Relaxed structures from a DFT study of CH3CCHCCH2 adsorbed on Al/Sc-terminated Al3Sc(111)

They can include metastable forms and reference structures, such as a clean host or a free molecule. Learned potentials proposed many of the starting structures, and made any amorphous part.

A slab (Al48C5H6Sc16), relaxed in rev-vdW-DF2 with the first 32 atoms held:
75
Lattice="11.5808 0 0 -5.7904 10.0292 0 0 0 25" pbc="T T F"
Sc 0 0 6
Al 2.895 0 6
Sc 5.79 0 6
Al 8.686 0 6
Al -1.448 2.507 6
Al 1.448 2.507 6
Al 4.343 2.507 6
Al 7.238 2.507 6
Sc -2.895 5.015 6
Al 0 5.015 6
Sc 2.895 5.015 6
Al 5.79 5.015 6
Al -4.343 7.522 6
Al -1.448 7.522 6
Al 1.448 7.522 6
Al 4.343 7.522 6
Al 1.448 0.836 8.364
Al 4.343 0.836 8.364
Al 7.238 0.836 8.364
Al 10.133 0.836 8.364
Sc 0 3.343 8.364
Al 2.895 3.343 8.364
Sc 5.79 3.343 8.364
Al 8.686 3.343 8.364
Al -1.448 5.85 8.364
Al 1.448 5.85 8.364
Al 4.343 5.85 8.364
Al 7.238 5.85 8.364
Sc -2.895 8.358 8.364
Al 0 8.358 8.364
Sc 2.895 8.358 8.364
Al 5.79 8.358 8.364
Al 0 1.704 10.739
Sc 2.899 1.67 10.686
Sc 8.688 1.696 10.714
Al -1.46 4.178 10.722
Al -2.902 6.699 10.729
Sc 5.804 6.686 10.733
Al 1.446 9.22 10.731
Al 5.782 1.686 10.789
Al 7.176 4.149 10.763
Al 1.417 4.174 10.812
Al 4.347 4.168 10.796
Sc 0.004 6.687 10.76
Al 2.913 6.667 10.752
Al -4.309 9.176 10.751
Al -1.479 9.162 10.817
Al 4.306 9.179 10.779
Sc 0.024 0.012 13.029
Sc 8.635 5.017 13.014
Al 1.436 2.448 13.089
Al 1.655 7.707 13.089
Sc 0.016 9.957 13.146
Al 2.882 0.008 13.198
Al 8.749 0.083 13.211
Al 4.365 2.521 13.226
Al -1.424 2.551 13.238
Al -0.143 4.974 13.227
Sc 2.833 5.072 13.204
Al 4.402 7.568 13.227
Al 7.213 2.513 13.271
Al 5.768 4.977 13.255
Al -1.464 7.482 13.335
Al -4.29 7.553 13.265
C 0.177 8.078 14.584
C 0.982 5.574 14.787
C 0.992 6.972 15.101
H 5.563 0.184 15.265
H 1.591 3.628 15.512
C 1.844 4.689 15.452
C 0.071 9.191 15.628
H 1.587 7.241 15.993
H 2.536 5.043 16.231
H 1.017 9.334 16.175
H -0.725 8.954 16.353

A slab (Al48C5H6Sc16), relaxed in rev-vdW-DF2 with the first 32 atoms held:
75
Lattice="11.5808 0 0 -5.7904 10.0292 0 0 0 25" pbc="T T F"
Sc 0 0 6
Al 2.895 0 6
Sc 5.79 0 6
Al 8.686 0 6
Al -1.448 2.507 6
Al 1.448 2.507 6
Al 4.343 2.507 6
Al 7.238 2.507 6
Sc -2.895 5.015 6
Al 0 5.015 6
Sc 2.895 5.015 6
Al 5.79 5.015 6
Al -4.343 7.522 6
Al -1.448 7.522 6
Al 1.448 7.522 6
Al 4.343 7.522 6
Al 1.448 0.836 8.364
Al 4.343 0.836 8.364
Al 7.238 0.836 8.364
Al 10.133 0.836 8.364
Sc 0 3.343 8.364
Al 2.895 3.343 8.364
Sc 5.79 3.343 8.364
Al 8.686 3.343 8.364
Al -1.448 5.85 8.364
Al 1.448 5.85 8.364
Al 4.343 5.85 8.364
Al 7.238 5.85 8.364
Sc -2.895 8.358 8.364
Al 0 8.358 8.364
Sc 2.895 8.358 8.364
Al 5.79 8.358 8.364
Sc 2.901 1.678 10.701
Al 5.784 1.709 10.742
Al 4.37 4.168 10.747
Al 7.216 4.18 10.743
Al -2.884 6.706 10.737
Sc 0.009 6.702 10.732
Al 2.885 6.702 10.745
Al 1.447 9.192 10.732
Al 0.005 1.67 10.788
Sc 8.693 1.694 10.771
Al -1.421 4.188 10.754
Al 1.412 4.157 10.772
Sc 5.79 6.694 10.757
Al -4.325 9.189 10.75
Al -1.495 9.178 10.767
Al 4.285 9.168 10.842
Sc 5.774 0 13.03
Sc 2.901 5.001 13.035
Al 7.145 2.523 13.104
Sc -2.889 5.021 13.051
Al -4.233 7.563 13.144
Sc 5.819 9.969 13.105
Al 1.475 2.508 13.188
Al 0.014 5.028 13.228
Al 5.779 4.967 13.183
Al 1.498 7.544 13.217
Al -2.864 10.014 13.228
Al 2.823 10.027 13.233
Al 4.349 2.521 13.253
Al -1.328 2.6 13.309
Al -1.447 7.527 13.266
Al 4.327 7.452 13.314
C 9.85 0.555 14.733
C 5.293 8.384 14.861
C 9.735 1.954 15.218
C 4.947 9.675 15.345
H 8.73 2.27 15.527
H 6.389 6.571 15.51
C 5.934 7.49 15.917
H -1.094 2.248 15.969
H 5.44 10.007 16.276
H 6.721 8.032 16.472
H 5.175 7.167 16.651

A slab (Al48C5H6Sc16), relaxed in rev-vdW-DF2 with the first 32 atoms held:
75
Lattice="11.5808 0 0 -5.7904 10.0292 0 0 0 25" pbc="T T F"
Sc 0 0 6
Al 2.895 0 6
Sc 5.79 0 6
Al 8.686 0 6
Al -1.448 2.507 6
Al 1.448 2.507 6
Al 4.343 2.507 6
Al 7.238 2.507 6
Sc -2.895 5.015 6
Al 0 5.015 6
Sc 2.895 5.015 6
Al 5.79 5.015 6
Al -4.343 7.522 6
Al -1.448 7.522 6
Al 1.448 7.522 6
Al 4.343 7.522 6
Al 1.448 0.836 8.364
Al 4.343 0.836 8.364
Al 7.238 0.836 8.364
Al 10.133 0.836 8.364
Sc 0 3.343 8.364
Al 2.895 3.343 8.364
Sc 5.79 3.343 8.364
Al 8.686 3.343 8.364
Al -1.448 5.85 8.364
Al 1.448 5.85 8.364
Al 4.343 5.85 8.364
Al 7.238 5.85 8.364
Sc -2.895 8.358 8.364
Al 0 8.358 8.364
Sc 2.895 8.358 8.364
Al 5.79 8.358 8.364
Sc 2.908 1.641 10.694
Al -0.019 1.651 10.69
Sc 8.694 1.687 10.727
Al -1.426 4.158 10.738
Al 4.34 4.18 10.745
Sc 0.018 6.658 10.749
Sc 5.791 6.705 10.738
Al -4.333 9.167 10.725
Al 5.794 1.704 10.781
Al 1.41 4.137 10.797
Al 7.209 4.179 10.787
Al -2.869 6.719 10.775
Al 2.897 6.717 10.759
Al -1.469 9.177 10.817
Al 1.432 9.215 10.797
Al 4.271 9.168 10.766
Al 1.389 2.348 13.008
Sc -2.829 5.036 13.05
Sc 5.764 10 13
Sc 2.886 5.011 13.085
Sc 5.681 0.153 13.195
Al -1.38 2.542 13.216
Al 7.307 2.585 13.249
Al 4.433 2.689 13.191
Al -1.417 7.526 13.247
Al 1.471 7.663 13.186
Al 8.661 0.035 13.284
Al 5.863 5.057 13.259
Al -4.3 7.557 13.285
Al 4.306 7.561 13.254
Al -2.959 9.997 13.282
Al 0.059 4.995 13.381
C 2.621 3.201 14.454
C 4.101 1.187 14.681
C 1.692 4.307 14.93
C 3.234 2.189 15.233
H -0.104 9.746 15.341
H 2.19 5.129 15.494
H 0.862 3.938 15.553
C 4.925 0.445 15.73
H 3.068 2.181 16.325
H 5.488 1.139 16.372
H -1.508 9.838 16.361

A slab (Al48C5H6Sc16), relaxed in rev-vdW-DF2 with the first 32 atoms held:
75
Lattice="11.5808 0 0 -5.7904 10.0292 0 0 0 25" pbc="T T F"
Sc 0 0 6
Al 2.895 0 6
Sc 5.79 0 6
Al 8.686 0 6
Al -1.448 2.507 6
Al 1.448 2.507 6
Al 4.343 2.507 6
Al 7.238 2.507 6
Sc -2.895 5.015 6
Al 0 5.015 6
Sc 2.895 5.015 6
Al 5.79 5.015 6
Al -4.343 7.522 6
Al -1.448 7.522 6
Al 1.448 7.522 6
Al 4.343 7.522 6
Al 1.448 0.836 8.364
Al 4.343 0.836 8.364
Al 7.238 0.836 8.364
Al 10.133 0.836 8.364
Sc 0 3.343 8.364
Al 2.895 3.343 8.364
Sc 5.79 3.343 8.364
Al 8.686 3.343 8.364
Al -1.448 5.85 8.364
Al 1.448 5.85 8.364
Al 4.343 5.85 8.364
Al 7.238 5.85 8.364
Sc -2.895 8.358 8.364
Al 0 8.358 8.364
Sc 2.895 8.358 8.364
Al 5.79 8.358 8.364
Al -0.02 1.703 10.732
Sc 2.891 1.667 10.725
Al -1.451 4.172 10.747
Sc 0.001 6.687 10.746
Sc 5.797 6.678 10.724
Al -4.338 9.178 10.749
Al 1.468 9.195 10.729
Al 5.79 1.706 10.762
Sc 8.7 1.673 10.768
Al 1.394 4.171 10.792
Al 4.337 4.183 10.78
Al 7.192 4.151 10.765
Al -2.905 6.729 10.758
Al 2.91 6.698 10.764
Al -1.476 9.172 10.76
Al 4.317 9.163 10.759
Sc 5.8 0.002 13.038
Sc 8.599 5.042 13.03
Sc -0.015 0.091 13.086
Al 1.643 2.339 13.089
Al 1.501 7.625 13.069
Al 4.437 2.521 13.203
Sc 2.825 4.984 13.181
Al -0.207 5.11 13.211
Al -2.856 9.913 13.167
Al 2.871 9.991 13.184
Al 7.22 2.526 13.311
Al 10.065 2.604 13.298
Al 5.748 5.014 13.284
Al -1.506 7.529 13.264
Al 4.33 7.543 13.253
Al -4.366 7.562 13.276
C 0.137 2.022 14.506
C 0.947 4.516 14.747
C 0.995 3.113 15.026
H 5.472 9.926 15.203
C 1.8 5.408 15.409
H 1.543 6.468 15.464
C -0.008 0.918 15.559
H 1.588 2.828 15.913
H 0.928 0.764 16.121
H 2.495 5.061 16.188
H 10.773 1.176 16.271

A slab (Al48C5H6Sc16), relaxed in rev-vdW-DF2 with the first 32 atoms held:
75
Lattice="11.5808 0 0 -5.7904 10.0292 0 0 0 25" pbc="T T F"
Sc 0 0 6
Al 2.895 0 6
Sc 5.79 0 6
Al 8.686 0 6
Al -1.448 2.507 6
Al 1.448 2.507 6
Al 4.343 2.507 6
Al 7.238 2.507 6
Sc -2.895 5.015 6
Al 0 5.015 6
Sc 2.895 5.015 6
Al 5.79 5.015 6
Al -4.343 7.522 6
Al -1.448 7.522 6
Al 1.448 7.522 6
Al 4.343 7.522 6
Al 1.448 0.836 8.364
Al 4.343 0.836 8.364
Al 7.238 0.836 8.364
Al 10.133 0.836 8.364
Sc 0 3.343 8.364
Al 2.895 3.343 8.364
Sc 5.79 3.343 8.364
Al 8.686 3.343 8.364
Al -1.448 5.85 8.364
Al 1.448 5.85 8.364
Al 4.343 5.85 8.364
Al 7.238 5.85 8.364
Sc -2.895 8.358 8.364
Al 0 8.358 8.364
Sc 2.895 8.358 8.364
Al 5.79 8.358 8.364
Al 5.765 1.686 10.698
Al 4.338 4.213 10.692
Sc 0.02 6.669 10.718
Al -4.329 9.175 10.736
Sc 2.892 1.649 10.752
Al 0 1.696 10.769
Sc 8.651 1.682 10.777
Al -1.439 4.158 10.764
Al 1.405 4.153 10.755
Al 7.165 4.163 10.773
Al -2.877 6.685 10.765
Al 2.907 6.739 10.757
Sc 5.811 6.7 10.773
Al -1.493 9.144 10.784
Al 1.453 9.178 10.751
Al 4.311 9.189 10.775
Al 4.26 2.732 12.987
Sc 2.849 5.085 13.021
Sc 5.779 0.021 13.064
Sc 8.584 4.926 13.112
Sc -5.735 10.024 13.054
Al 7.321 2.375 13.205
Al -1.341 2.486 13.211
Al -1.453 7.442 13.217
Al -4.247 7.582 13.212
Al 1.444 2.532 13.255
Al -0.039 4.976 13.273
Al 5.693 5.104 13.344
Al 1.446 7.545 13.252
Al 4.311 7.553 13.313
Al 2.952 9.96 13.256
Al -2.813 10.027 13.355
C 5.432 1.958 14.416
C 6.985 3.917 14.664
C 4.616 0.778 14.886
C 6.273 2.792 15.199
H -2.874 5.267 15.258
H 3.748 1.073 15.499
H -0.622 10.022 15.457
C 7.896 4.61 15.673
H 6.424 2.548 16.265
H 8.424 3.883 16.311
H 7.321 5.3 16.312
